Relaxed point defects in AlIn2N3 (Cmc21)

Each is one defect in a periodic cell, named by the atoms that it adds and removes. Nearby atoms may have rearranged, and its site needn't be the most stable one. Unless it was free, the lattice is the bulk crystal's, which may come from another functional.

One interstitial N atom (Al12In24N37, charge +2, atomic moments summing to 0.7 μB), loosely relaxed in r2SCAN:
73
Lattice="-10.1019 0 0 -5.051 -8.8462 0 0 0 11.0033" pbc="T T T"
Al -11.799 -6.879 0.033
In -10.106 -3.956 0.032
In -3.368 -3.963 0.018
In -6.731 -3.949 0.005
In -8.402 -0.966 0.046
In -5.063 -0.968 0.053
N -11.8 -6.888 1.914
N -8.48 -6.879 1.896
N -4.999 -6.861 1.864
N -6.758 -3.753 2.154
N -10.124 -3.742 2.174
N -3.388 -3.74 2.161
N -8.421 -1.163 2.23
N -5.059 -1.163 2.233
N -1.686 -1.188 2.176
In -6.731 -7.928 2.291
In -5.07 -4.904 2.742
In -13.465 -7.909 2.764
In -10.143 -7.91 2.775
In -11.807 -4.914 2.754
In -8.438 -4.91 2.75
Al -10.1 -1.972 2.773
Al -6.741 -1.989 2.791
Al -3.379 -1.974 2.765
N -6.302 -7.513 4.622
N -6.744 -1.999 4.676
N -10.101 -1.932 4.669
N -3.392 -1.947 4.66
N -13.391 -7.718 4.947
N -11.791 -5.1 4.907
N -8.444 -5.135 4.902
N -5.037 -5.114 4.894
N -10.234 -7.718 4.959
N -7.272 -7.909 5.244
Al -11.813 -6.869 5.543
In -6.75 -3.974 5.521
In -10.101 -3.931 5.496
In -3.373 -3.933 5.5
In -8.395 -0.968 5.55
In -5.087 -0.971 5.547
Al -8.818 -6.77 5.637
Al -4.715 -6.771 5.596
In -1.699 -1.285 5.699
N -11.817 -6.881 7.425
N -5.06 -6.904 7.401
N -8.494 -6.867 7.453
N -10.14 -3.726 7.633
N -3.395 -3.73 7.634
N -6.765 -3.748 7.651
N -8.42 -1.161 7.722
N -5.066 -1.16 7.721
N -1.694 -1.157 7.804
In -13.477 -7.916 8.308
In -10.174 -7.922 8.325
In -6.772 -7.869 8.281
In -11.813 -4.901 8.269
In -8.457 -4.866 8.287
In -5.074 -4.895 8.257
Al -10.075 -1.984 8.309
Al -6.742 -1.983 8.29
Al -3.415 -1.986 8.312
N -10.068 -1.987 10.177
N -6.734 -1.97 10.172
N -3.401 -1.986 10.179
N -11.782 -5.114 10.407
N -8.42 -5.107 10.407
N -5.047 -5.11 10.379
N -13.469 -7.706 10.463
N -10.128 -7.706 10.477
N -6.749 -7.703 10.494
In -1.681 -1.027 10.941
Al -8.474 -6.869 11
Al -5.019 -6.867 10.981

One interstitial N atom (Al12In24N37, charge -2, atomic moments summing to 0.8 μB), loosely relaxed in r2SCAN:
73
Lattice="-10.1019 0 0 -5.051 -8.8462 0 0 0 11.0033" pbc="T T T"
Al -11.789 -6.884 0
In -10.082 -3.951 0.042
In -3.372 -3.95 0.043
In -1.675 -0.931 0.056
N -11.794 -6.947 1.886
N -8.421 -6.894 1.876
N -5.063 -6.895 1.87
N -6.746 -3.756 2.023
N -8.434 -1.183 2.132
N -5.031 -1.181 2.139
N -10.126 -3.771 2.176
N -3.367 -3.771 2.177
N -1.681 -1.164 2.229
In -8.406 -4.91 2.728
In -5.081 -4.912 2.727
Al -6.733 -2.001 2.684
In -13.49 -7.928 2.761
In -10.101 -7.926 2.766
In -6.742 -7.894 2.77
In -11.796 -4.985 2.778
Al -10.096 -1.996 2.775
Al -3.371 -1.995 2.779
N -6.738 -2.035 4.526
N -10.106 -2.007 4.657
N -3.366 -2.003 4.662
N -13.549 -7.721 4.909
N -10.036 -7.716 4.916
N -6.74 -7.712 4.949
N -11.777 -5.256 4.903
N -8.402 -5.119 4.862
N -5.051 -5.118 4.864
Al -8.413 -6.883 5.499
Al -5.062 -6.884 5.497
In -10.136 -4.013 5.492
In -3.321 -4.01 5.496
In -6.729 -3.933 5.461
In -8.398 -1.005 5.543
In -1.683 -0.986 5.526
In -5.076 -0.998 5.553
Al -11.791 -7.116 5.663
N -6.751 -0.207 6.763
N -8.404 -6.827 7.387
N -5.058 -6.835 7.386
N -11.771 -6.644 7.507
N -10.125 -3.709 7.627
N -3.361 -3.708 7.635
N -6.743 -3.597 7.59
N -1.679 -1.132 7.714
N -8.661 -1.158 7.808
N -4.8 -1.142 7.812
Al -6.73 -1.698 8.072
In -13.422 -7.878 8.183
In -10.131 -7.868 8.203
In -6.734 -7.871 8.236
In -8.411 -4.827 8.199
In -5.07 -4.832 8.197
In -11.789 -4.792 8.346
Al -10.193 -1.98 8.31
Al -3.272 -1.975 8.314
N -6.727 -1.866 10.043
N -10.147 -1.994 10.203
N -3.308 -1.993 10.206
N -13.478 -7.661 10.417
N -10.095 -7.659 10.432
N -6.738 -7.679 10.433
N -8.401 -5.087 10.353
N -5.045 -5.087 10.35
N -11.776 -5.091 10.476
In -6.723 -3.862 10.877
In -8.428 -0.931 10.929
In -5.024 -0.932 10.934
Al -8.419 -6.858 10.988
Al -5.053 -6.859 10.982

One interstitial Al atom (Al13In24N36, charge +3), loosely relaxed in r2SCAN:
73
Lattice="-10.1019 0 0 -5.051 -8.8462 0 0 0 11.0033" pbc="T T T"
Al -8.423 -6.908 0.043
Al -5.058 -6.909 0.044
In -10.121 -3.952 0.06
In -6.728 -3.956 0.108
In -3.334 -3.953 0.054
In -1.675 -0.997 0.054
N -11.796 -6.918 1.873
N -8.425 -6.936 1.933
N -5.063 -6.937 1.932
N -8.424 -1.196 2.121
N -5.034 -1.198 2.118
N -10.104 -3.791 2.202
N -3.386 -3.79 2.195
N -1.678 -1.205 2.231
N -6.746 -3.758 2.287
In -13.457 -7.96 2.698
In -10.135 -7.961 2.693
Al -6.729 -1.912 2.674
In -6.745 -7.95 2.758
In -11.794 -4.958 2.761
In -8.439 -4.98 2.76
In -5.045 -4.979 2.757
Al -10.085 -2.007 2.764
Al -3.372 -2.007 2.763
N -6.731 -1.681 4.555
N -10.072 -1.987 4.658
N -3.382 -1.986 4.657
N -13.436 -7.7 4.899
N -10.153 -7.698 4.892
N -11.773 -5.115 4.906
N -6.743 -7.658 4.999
N -8.252 -5.153 5.015
N -5.189 -5.142 5.005
In -6.722 -3.617 5.124
Al -8.547 -6.983 5.404
Al -4.939 -6.974 5.411
Al -11.793 -6.882 5.498
In -10.069 -3.974 5.51
In -3.381 -3.974 5.508
In -1.674 -1.003 5.513
In -8.458 -0.921 5.535
In -4.997 -0.92 5.531
Al -6.758 -5.738 6.508
N -8.272 -6.781 7.326
N -5.222 -6.773 7.328
N -11.796 -6.91 7.387
N -6.745 -3.952 7.446
N -10.135 -3.741 7.633
N -3.359 -3.741 7.632
N -8.422 -1.179 7.694
N -5.038 -1.179 7.692
N -1.679 -1.173 7.689
In -13.497 -7.889 8.248
In -10.098 -7.89 8.248
Al -6.73 -2.047 8.207
In -11.796 -4.919 8.256
Al -10.12 -1.991 8.277
Al -3.341 -1.992 8.276
In -6.744 -8 8.368
In -8.533 -4.826 8.413
In -4.959 -4.825 8.411
N -6.728 -2.063 10.095
N -10.112 -1.998 10.156
N -3.342 -1.998 10.154
N -13.492 -7.703 10.415
N -10.093 -7.702 10.414
N -11.774 -5.121 10.388
N -6.741 -7.719 10.492
N -8.406 -5.118 10.484
N -5.047 -5.119 10.483
In -8.41 -0.988 10.938
In -5.042 -0.989 10.935
Al -11.792 -6.89 10.991

One interstitial In atom (Al12In25N36, charge +3), loosely relaxed in r2SCAN:
73
Lattice="-10.1019 0 0 -5.051 -8.8462 0 0 0 11.0033" pbc="T T T"
Al -8.423 -6.908 0.041
Al -5.056 -6.911 0.042
In -1.677 -0.952 0.04
In -10.165 -3.896 0.052
In -6.731 -3.888 0.061
In -3.291 -3.898 0.05
N -8.42 -6.988 1.921
N -5.066 -6.992 1.92
N -11.794 -6.893 1.881
N -8.441 -1.169 2.111
N -5.02 -1.17 2.109
N -10.134 -3.758 2.184
N -3.364 -3.76 2.182
N -1.68 -1.195 2.216
N -6.749 -3.734 2.291
In -8.502 -5.008 2.602
In -4.99 -5.012 2.597
Al -6.731 -1.828 2.602
In -13.446 -7.948 2.726
In -10.142 -7.947 2.726
In -6.744 -7.959 2.787
In -11.797 -4.94 2.79
Al -10.091 -1.984 2.763
Al -3.37 -1.986 2.763
N -6.733 -1.66 4.507
In -6.729 -3.676 4.59
N -10.068 -1.975 4.653
N -3.391 -1.976 4.653
N -13.426 -7.718 4.908
N -10.154 -7.713 4.909
N -11.779 -5.11 4.926
N -8.341 -5.14 4.871
N -5.11 -5.141 4.868
N -6.741 -7.696 4.992
Al -8.544 -6.988 5.418
Al -4.933 -6.989 5.419
Al -11.791 -6.884 5.509
In -10.071 -3.957 5.5
In -3.39 -3.958 5.501
In -1.677 -1.015 5.509
In -5.024 -0.948 5.548
In -8.435 -0.95 5.553
In -6.735 -5.514 6.506
N -11.793 -6.899 7.39
N -8.372 -6.807 7.369
N -5.11 -6.813 7.373
N -10.127 -3.726 7.627
N -3.372 -3.73 7.629
N -8.413 -1.162 7.713
N -5.046 -1.162 7.708
N -1.679 -1.171 7.68
N -6.75 -3.847 7.801
In -11.796 -4.909 8.222
In -6.743 -7.985 8.328
In -13.47 -7.89 8.258
In -10.117 -7.89 8.257
Al -10.112 -1.97 8.269
Al -6.729 -2.005 8.269
Al -3.349 -1.972 8.267
In -8.584 -4.823 8.513
In -4.911 -4.825 8.517
N -10.116 -1.96 10.146
N -3.342 -1.962 10.144
N -6.727 -1.964 10.16
N -13.486 -7.666 10.42
N -10.096 -7.664 10.418
N -11.775 -5.103 10.361
N -6.741 -7.684 10.458
N -8.426 -5.086 10.593
N -5.028 -5.088 10.598
In -8.432 -0.936 10.946
In -5.021 -0.934 10.945
Al -11.791 -6.863 10.996

One interstitial In atom (Al12In25N36, charge +1), loosely relaxed in r2SCAN:
73
Lattice="-10.1019 0 0 -5.051 -8.8462 0 0 0 11.0033" pbc="T T T"
In -6.639 -3.876 0.004
In -8.342 -0.86 0.045
In -5.034 -0.92 0.028
Al -8.426 -6.954 0.054
In -1.784 -0.851 0.075
N -8.426 -7.08 1.895
N -11.779 -6.994 1.857
N -5.077 -6.909 1.874
N -6.698 -3.735 2.129
N -3.409 -3.729 2.083
N -10.112 -3.765 2.216
N -5.039 -1.177 2.193
N -1.721 -1.155 2.182
N -8.372 -1.149 2.178
In -8.337 -5.034 2.442
In -11.885 -4.992 2.516
Al -10.105 -1.893 2.622
In -13.49 -7.896 2.746
In -5.037 -4.934 2.724
Al -6.709 -1.975 2.741
In -10.122 -7.944 2.811
In -6.725 -7.932 2.837
Al -3.363 -1.984 2.759
N -10.106 -1.786 4.476
N -8.308 -5.262 4.601
In -10.076 -3.99 4.633
N -6.695 -1.971 4.629
N -11.8 -5.169 4.713
N -3.334 -1.99 4.65
N -13.452 -7.662 4.931
N -4.985 -5.143 4.873
N -10.098 -7.729 4.98
N -6.713 -7.738 5.002
In -6.7 -4.024 5.307
In -8.384 -0.887 5.368
Al -11.761 -6.869 5.482
Al -8.403 -6.901 5.472
Al -5.043 -6.9 5.506
In -3.292 -3.974 5.461
In -5.017 -0.999 5.504
In -1.645 -1.005 5.534
In -8.913 -3.234 6.796
N -11.785 -6.865 7.374
N -8.422 -6.906 7.386
N -5.054 -6.901 7.383
N -6.841 -3.768 7.646
N -3.349 -3.751 7.613
N -8.455 -1.194 7.735
N -5.046 -1.19 7.682
N -1.677 -1.189 7.745
In -13.471 -7.872 8.242
In -10.124 -7.928 8.218
In -6.727 -7.925 8.228
In -5.051 -4.911 8.179
In -11.784 -4.922 8.288
Al -6.689 -1.967 8.3
Al -3.37 -1.986 8.264
N -10.034 -3.751 8.488
In -8.314 -5.192 8.612
Al -10.212 -1.851 8.602
N -3.376 -1.938 10.135
N -6.717 -1.926 10.156
N -5.048 -5.105 10.323
N -10.104 -7.676 10.392
N -13.471 -7.648 10.405
N -6.758 -7.648 10.394
N -10.124 -1.763 10.421
N -11.801 -5.105 10.474
N -8.363 -5.118 10.706
In -10.115 -3.866 10.924
In -3.39 -3.915 10.946
Al -11.785 -6.889 10.988
Al -5.068 -6.864 10.981

One interstitial In atom (Al12In25N36, charge +2, atomic moments summing to 0.7 μB), loosely relaxed in r2SCAN:
73
Lattice="-10.1019 0 0 -5.051 -8.8462 0 0 0 11.0033" pbc="T T T"
In -6.654 -3.886 0.006
In -8.357 -0.888 0.048
In -5.03 -0.928 0.027
Al -8.426 -6.943 0.06
In -1.753 -0.88 0.088
N -11.778 -6.999 1.846
N -8.422 -7.033 1.917
N -5.075 -6.901 1.87
N -6.698 -3.731 2.141
N -3.404 -3.715 2.065
N -8.38 -1.154 2.202
N -5.027 -1.169 2.197
N -1.682 -1.158 2.221
N -10.115 -3.776 2.259
In -11.915 -5.008 2.494
In -8.321 -5.014 2.503
In -13.492 -7.888 2.727
In -5.023 -4.928 2.702
Al -6.697 -1.965 2.745
Al -10.082 -1.909 2.68
In -10.118 -7.938 2.807
In -6.721 -7.921 2.825
Al -3.351 -1.98 2.765
In -10.151 -4.048 4.599
N -6.679 -1.952 4.636
N -10.071 -1.862 4.593
N -11.85 -5.188 4.71
N -8.325 -5.187 4.73
N -3.323 -1.985 4.654
N -4.967 -5.151 4.849
N -13.464 -7.643 4.913
N -10.096 -7.706 4.975
N -6.723 -7.72 4.989
In -6.62 -3.996 5.303
In -8.336 -0.827 5.367
Al -11.771 -6.877 5.487
Al -8.408 -6.896 5.509
Al -5.051 -6.896 5.505
In -3.303 -3.96 5.475
In -4.994 -0.975 5.515
In -1.653 -0.983 5.549
In -8.849 -3.189 6.69
N -11.796 -6.886 7.375
N -8.426 -6.915 7.406
N -5.068 -6.905 7.381
N -6.855 -3.756 7.614
N -3.372 -3.751 7.621
N -8.456 -1.207 7.708
N -5.047 -1.187 7.689
N -1.685 -1.182 7.744
In -13.486 -7.877 8.245
In -10.128 -7.93 8.237
In -5.068 -4.919 8.182
In -6.735 -7.926 8.258
In -11.805 -4.935 8.267
N -10.055 -3.754 8.276
Al -6.689 -1.965 8.3
Al -3.373 -1.982 8.272
In -8.35 -5.165 8.573
Al -10.218 -1.882 8.556
N -3.364 -1.933 10.144
N -6.719 -1.933 10.16
N -5.055 -5.108 10.323
N -13.475 -7.669 10.407
N -10.098 -7.683 10.407
N -6.756 -7.666 10.424
N -10.118 -1.832 10.381
N -11.788 -5.108 10.451
N -8.379 -5.111 10.666
In -3.391 -3.916 10.924
Al -11.781 -6.901 10.977
Al -5.07 -6.87 10.981
In -10.118 -3.891 10.971

N in place of one Al atom (Al11In24N37, charge +2), loosely relaxed in r2SCAN:
72
Lattice="-10.1019 0 0 -5.051 -8.8462 0 0 0 11.0033" pbc="T T T"
In -6.741 -4.012 0.007
In -3.26 -3.888 0.015
In -8.454 -0.981 0.048
In -5.061 -0.947 0.014
Al -11.722 -6.781 0.075
N -4.444 -6.578 0.201
N -4.789 -6.754 1.496
N -11.765 -6.844 1.931
N -8.442 -6.849 1.881
N -10.094 -3.711 2.123
N -6.733 -3.737 2.115
N -3.343 -3.721 2.128
N -8.402 -1.14 2.201
N -5.039 -1.146 2.201
N -1.66 -1.149 2.174
In -6.802 -7.912 2.655
In -5.038 -4.825 2.734
In -13.401 -7.911 2.762
In -10.097 -7.892 2.786
In -11.756 -4.87 2.787
In -8.427 -4.886 2.762
Al -10.091 -1.957 2.775
Al -6.711 -1.968 2.769
Al -3.363 -1.948 2.771
N -3.366 -1.962 4.649
N -6.727 -1.975 4.657
N -10.088 -1.947 4.653
N -6.74 -7.68 4.841
N -5.034 -5.125 4.841
N -13.489 -7.688 4.915
N -10.126 -7.692 4.948
N -11.769 -5.099 4.912
N -8.402 -5.093 4.889
Al -11.797 -6.872 5.516
Al -8.44 -6.869 5.483
Al -5.08 -6.895 5.463
In -6.716 -3.951 5.518
In -10.084 -3.922 5.505
In -3.357 -3.938 5.499
In -8.404 -0.961 5.523
In -5.045 -0.957 5.525
In -1.676 -0.943 5.497
N -11.839 -6.903 7.413
N -8.464 -6.904 7.353
N -5.13 -6.944 7.361
N -10.102 -3.739 7.647
N -6.716 -3.785 7.702
N -3.406 -3.787 7.655
N -5.067 -1.173 7.706
N -1.704 -1.199 7.665
N -8.413 -1.147 7.736
In -13.544 -7.88 8.219
In -5.042 -5.007 8.207
In -11.78 -4.91 8.224
In -8.436 -4.947 8.221
Al -3.392 -1.999 8.245
In -10.131 -7.91 8.25
In -6.825 -7.938 8.288
Al -10.12 -1.969 8.255
Al -6.726 -1.991 8.292
N -3.434 -2.016 10.136
N -10.118 -1.92 10.146
N -6.754 -1.989 10.189
N -7.094 -7.839 10.353
N -10.235 -7.701 10.438
N -11.746 -5.07 10.381
N -8.411 -5.122 10.371
N -4.86 -5.475 10.531
N -13.618 -7.447 10.596
Al -8.52 -6.907 10.98
In -10.059 -3.901 10.983
In -1.73 -0.936 10.972

N in place of one Al atom (Al11In24N37, charge -2), loosely relaxed in r2SCAN:
72
Lattice="-10.1019 0 0 -5.051 -8.8462 0 0 0 11.0033" pbc="T T T"
Al -11.795 -6.91 0.047
Al -8.485 -6.928 0.038
In -10.071 -3.949 0.001
In -8.398 -0.912 0.044
In -3.311 -3.967 0.067
In -6.761 -3.868 0.065
N -5.646 -6.353 1.059
N -8.382 -6.934 1.947
N -11.844 -6.915 1.954
N -10.084 -3.759 2.151
N -6.73 -3.703 2.202
N -3.337 -3.738 2.197
N -8.391 -1.15 2.232
N -5.022 -1.16 2.203
N -1.648 -1.197 2.194
In -6.532 -7.887 2.638
In -8.39 -4.936 2.742
In -5.026 -4.949 2.715
In -10.113 -7.903 2.77
In -13.676 -7.812 2.762
In -11.761 -4.937 2.77
Al -10.057 -1.982 2.77
Al -3.343 -1.954 2.78
Al -6.716 -1.938 2.791
N -10.063 -1.978 4.66
N -6.687 -1.937 4.68
N -3.34 -1.946 4.665
N -6.718 -7.685 4.928
N -11.742 -5.117 4.913
N -8.386 -5.105 4.887
N -5.021 -5.11 4.895
N -13.429 -7.696 5.019
N -10.086 -7.689 4.951
Al -11.763 -6.889 5.548
Al -8.397 -6.879 5.5
Al -5.028 -6.898 5.509
In -10.065 -3.948 5.527
In -6.707 -3.932 5.485
In -3.329 -3.938 5.48
In -8.385 -0.94 5.529
In -1.638 -0.936 5.503
In -5.008 -0.933 5.559
N -11.745 -6.899 7.422
N -8.418 -6.886 7.371
N -5.049 -6.929 7.403
N -3.351 -3.762 7.622
N -6.72 -3.747 7.638
N -10.08 -3.774 7.674
N -8.394 -1.192 7.7
N -5.018 -1.156 7.736
N -1.647 -1.216 7.671
In -5.031 -4.944 8.179
In -13.449 -7.909 8.312
In -6.74 -7.929 8.278
In -11.777 -4.936 8.272
In -8.383 -4.943 8.271
Al -10.07 -1.995 8.27
Al -6.714 -1.981 8.288
Al -3.335 -2.001 8.284
In -10.062 -7.879 8.35
N -7.342 -8.054 10.231
N -3.387 -2.083 10.161
N -10.07 -1.979 10.16
N -6.707 -1.966 10.165
N -5.039 -5.018 10.343
N -13.207 -7.822 10.377
N -11.759 -5.12 10.428
N -8.374 -5.128 10.43
N -10.165 -7.666 10.523
N -5.363 -6.288 10.836
In -1.684 -1.002 10.997
In -5.001 -0.933 10.993

N in place of one Al atom (Al11In24N37, charge +3, atomic moments summing to 0.6 μB), loosely relaxed in r2SCAN:
72
Lattice="-10.1019 0 0 -5.051 -8.8462 0 0 0 11.0033" pbc="T T T"
Al -8.594 -6.857 0.009
In -6.74 -3.995 0.018
In -3.266 -3.893 0.007
In -5.069 -0.951 0.032
In -1.704 -1.009 0.015
Al -11.727 -6.777 0.073
In -8.436 -0.982 0.058
N -4.469 -6.596 0.186
N -4.812 -6.772 1.485
N -8.42 -6.851 1.883
N -11.765 -6.845 1.926
N -10.094 -3.71 2.119
N -6.73 -3.733 2.121
N -3.345 -3.721 2.115
N -8.396 -1.14 2.205
N -5.037 -1.141 2.207
N -1.656 -1.141 2.185
In -6.817 -7.92 2.727
In -5.036 -4.826 2.734
In -13.401 -7.912 2.763
In -10.101 -7.889 2.793
In -11.758 -4.868 2.787
In -8.424 -4.875 2.769
Al -10.077 -1.959 2.782
Al -6.708 -1.967 2.78
Al -3.371 -1.954 2.776
N -10.079 -1.951 4.655
N -6.723 -1.975 4.664
N -3.366 -1.967 4.65
N -5.033 -5.126 4.839
N -13.487 -7.689 4.914
N -10.124 -7.692 4.95
N -6.742 -7.687 4.88
N -11.767 -5.097 4.91
N -8.399 -5.094 4.891
Al -11.797 -6.868 5.511
Al -8.45 -6.864 5.487
Al -5.068 -6.892 5.46
In -10.082 -3.925 5.505
In -6.714 -3.95 5.516
In -3.356 -3.941 5.5
In -8.398 -0.96 5.524
In -5.043 -0.958 5.525
In -1.672 -0.97 5.49
N -11.837 -6.893 7.409
N -8.472 -6.896 7.362
N -5.11 -6.931 7.364
N -10.098 -3.732 7.649
N -6.712 -3.78 7.701
N -3.398 -3.777 7.663
N -5.06 -1.17 7.709
N -1.698 -1.196 7.672
N -8.406 -1.145 7.738
In -13.527 -7.883 8.214
In -10.143 -7.91 8.236
In -6.807 -7.938 8.16
In -5.037 -4.989 8.202
In -11.774 -4.904 8.219
In -8.432 -4.933 8.219
Al -3.39 -1.991 8.247
Al -10.106 -1.965 8.253
Al -6.72 -1.988 8.289
N -3.416 -1.985 10.144
N -10.1 -1.911 10.147
N -6.745 -1.988 10.187
N -7.221 -7.915 10.273
N -10.223 -7.699 10.437
N -11.746 -5.069 10.376
N -8.399 -5.118 10.372
N -4.88 -5.48 10.518
N -13.63 -7.456 10.583
In -10.056 -3.9 10.985

N in place of one Al atom (Al11In24N37, charge +1, atomic moments summing to 0.8 μB), loosely relaxed in r2SCAN:
72
Lattice="-10.1019 0 0 -5.051 -8.8462 0 0 0 11.0033" pbc="T T T"
In -6.733 -4.05 0.007
In -3.283 -3.922 0.025
In -8.462 -0.956 0.042
In -5.061 -0.96 0.009
Al -11.755 -6.777 0.076
N -4.56 -6.652 0.18
N -4.853 -6.783 1.563
N -11.753 -6.832 1.938
N -8.452 -6.843 1.872
N -10.084 -3.701 2.126
N -6.719 -3.738 2.118
N -3.328 -3.704 2.145
N -8.394 -1.13 2.203
N -5.033 -1.143 2.2
N -1.656 -1.137 2.175
In -6.729 -7.86 2.557
In -5.013 -4.84 2.726
In -13.402 -7.887 2.753
In -10.087 -7.89 2.779
In -11.746 -4.859 2.787
In -8.418 -4.882 2.751
Al -6.706 -1.967 2.766
Al -10.086 -1.945 2.768
Al -3.348 -1.936 2.773
N -6.725 -1.976 4.66
N -3.362 -1.956 4.655
N -10.081 -1.938 4.651
N -6.727 -7.662 4.805
N -5.026 -5.122 4.846
N -13.483 -7.681 4.917
N -10.123 -7.687 4.946
N -11.764 -5.096 4.919
N -8.4 -5.087 4.885
Al -11.796 -6.87 5.521
Al -8.427 -6.87 5.462
Al -5.074 -6.891 5.472
In -6.706 -3.955 5.52
In -10.081 -3.914 5.5
In -3.356 -3.935 5.505
In -5.043 -0.95 5.521
In -8.399 -0.947 5.524
In -1.674 -0.917 5.471
N -8.459 -6.912 7.339
N -5.127 -6.95 7.372
N -11.844 -6.908 7.42
N -10.101 -3.741 7.641
N -1.706 -1.204 7.648
N -6.711 -3.791 7.702
N -3.413 -3.798 7.661
N -5.068 -1.179 7.704
N -8.412 -1.149 7.735
In -10.129 -7.912 8.249
In -8.438 -4.952 8.215
In -11.779 -4.91 8.233
Al -3.391 -2.009 8.249
In -13.546 -7.88 8.27
In -6.825 -7.947 8.294
In -5.046 -5.023 8.269
Al -10.121 -1.971 8.251
Al -6.729 -1.998 8.296
N -3.433 -2.033 10.136
N -10.121 -1.918 10.139
N -6.763 -2.006 10.193
N -7.106 -7.848 10.356
N -10.255 -7.709 10.436
N -11.734 -5.064 10.384
N -8.427 -5.129 10.36
N -13.592 -7.469 10.605
N -4.868 -5.416 10.551
Al -8.541 -6.91 10.975
In -10.056 -3.893 10.985
In -1.74 -0.954 10.973

N in place of one Al atom (Al11In24N37, charge -1, atomic moments summing to 0.7 μB), loosely relaxed in r2SCAN:
72
Lattice="-10.1019 0 0 -5.051 -8.8462 0 0 0 11.0033" pbc="T T T"
In -6.758 -3.964 0.046
In -3.319 -3.979 0.051
N -5.128 -6.521 0.29
N -5.151 -6.557 1.664
N -11.784 -6.832 1.884
N -8.452 -6.834 1.886
N -10.108 -3.693 2.123
N -6.787 -3.656 2.168
N -3.324 -3.661 2.171
N -8.423 -1.092 2.196
N -5.038 -1.129 2.198
N -1.653 -1.099 2.191
In -13.528 -7.799 2.634
In -6.738 -7.827 2.635
In -10.124 -7.87 2.74
In -11.774 -4.873 2.758
In -8.434 -4.868 2.753
In -5.053 -4.717 2.781
Al -10.085 -1.928 2.754
Al -6.742 -1.899 2.778
Al -3.34 -1.904 2.777
N -10.083 -1.945 4.639
N -6.712 -1.944 4.667
N -3.356 -1.943 4.666
N -13.481 -7.657 4.874
N -10.101 -7.674 4.913
N -6.717 -7.657 4.855
N -11.767 -5.083 4.894
N -8.394 -5.082 4.888
N -5.031 -5.083 4.889
Al -11.784 -6.864 5.484
Al -8.417 -6.862 5.476
Al -5.047 -6.866 5.49
In -10.083 -3.919 5.499
In -6.713 -3.93 5.541
In -3.352 -3.929 5.539
In -8.403 -0.915 5.491
In -5.034 -0.925 5.533
In -1.659 -0.92 5.489
N -8.431 -6.921 7.343
N -5.06 -6.965 7.386
N -11.783 -6.921 7.353
N -10.105 -3.785 7.638
N -6.693 -3.823 7.696
N -3.418 -3.822 7.691
N -8.395 -1.23 7.658
N -5.039 -1.187 7.707
N -1.683 -1.233 7.651
In -11.788 -4.962 8.238
In -8.418 -4.964 8.237
Al -10.089 -2.01 8.238
In -13.451 -7.952 8.283
In -6.772 -7.957 8.278
In -10.107 -7.909 8.281
Al -6.713 -2.03 8.277
Al -3.37 -2.032 8.276
In -5.05 -5.06 8.373
N -10.091 -1.972 10.126
N -3.391 -2.066 10.157
N -6.694 -2.049 10.156
N -13.091 -7.893 10.32
N -7.148 -7.919 10.309
N -10.115 -7.699 10.45
N -11.757 -5.118 10.384
N -8.411 -5.125 10.383
N -5.038 -5.28 10.693
Al -11.736 -6.906 10.984
Al -8.486 -6.911 10.983
In -10.086 -3.936 10.978
In -8.389 -0.962 10.982
In -5.035 -0.957 10.98
In -1.69 -0.976 10.973

N in place of one In atom (Al12In23N37, charge +2), loosely relaxed in r2SCAN:
72
Lattice="-10.1019 0 0 -5.051 -8.8462 0 0 0 11.0033" pbc="T T T"
Al -11.725 -6.984 0.038
Al -8.489 -6.994 0.041
Al -5.062 -6.812 0.008
In -5.05 -1.025 0.017
N -10.097 -4.719 0.179
N -10.102 -4.273 1.402
N -11.776 -6.964 1.903
N -8.454 -6.964 1.902
N -5.062 -6.875 1.896
N -6.781 -3.748 2.118
N -3.347 -3.748 2.119
N -5.05 -1.202 2.2
N -8.414 -1.145 2.158
N -1.695 -1.138 2.165
In -11.845 -4.99 2.687
In -8.374 -4.992 2.691
In -5.062 -4.885 2.737
In -10.115 -7.963 2.815
In -13.49 -7.872 2.778
In -6.74 -7.868 2.779
Al -6.743 -1.985 2.765
Al -3.358 -1.984 2.766
Al -10.106 -1.661 2.759
N -10.103 -1.969 4.571
N -6.741 -1.988 4.646
N -3.358 -1.989 4.648
N -11.756 -5.112 4.814
N -8.437 -5.11 4.817
N -5.045 -5.097 4.884
N -13.475 -7.683 4.953
N -10.111 -7.715 4.981
N -6.75 -7.682 4.954
Al -11.781 -6.871 5.516
Al -8.441 -6.87 5.519
Al -5.061 -6.867 5.519
In -6.748 -3.961 5.512
In -3.346 -3.963 5.511
In -10.1 -3.929 5.46
In -8.4 -0.954 5.501
In -5.048 -0.994 5.509
In -1.696 -0.953 5.503
N -5.067 -6.868 7.403
N -11.776 -6.826 7.419
N -8.453 -6.825 7.421
N -10.124 -3.647 7.577
N -6.793 -3.765 7.69
N -3.347 -3.766 7.689
N -5.052 -1.188 7.688
N -8.398 -1.122 7.659
N -1.709 -1.121 7.66
In -13.477 -7.867 8.237
In -10.115 -7.926 8.225
In -6.757 -7.87 8.242
In -11.705 -4.854 8.262
In -8.535 -4.851 8.258
In -5.069 -4.902 8.259
Al -6.75 -1.964 8.252
Al -3.356 -1.966 8.255
Al -10.104 -1.888 8.271
N -3.341 -1.951 10.142
N -6.764 -1.947 10.141
N -10.101 -1.796 10.098
N -10.109 -7.783 10.425
N -6.783 -7.562 10.427
N -13.435 -7.549 10.421
N -5.054 -5.021 10.424
N -11.314 -5.065 10.56
N -8.894 -5.054 10.559
In -6.83 -3.881 10.998
In -3.281 -3.888 10.998
In -8.456 -0.912 10.952
In -1.644 -0.923 10.96
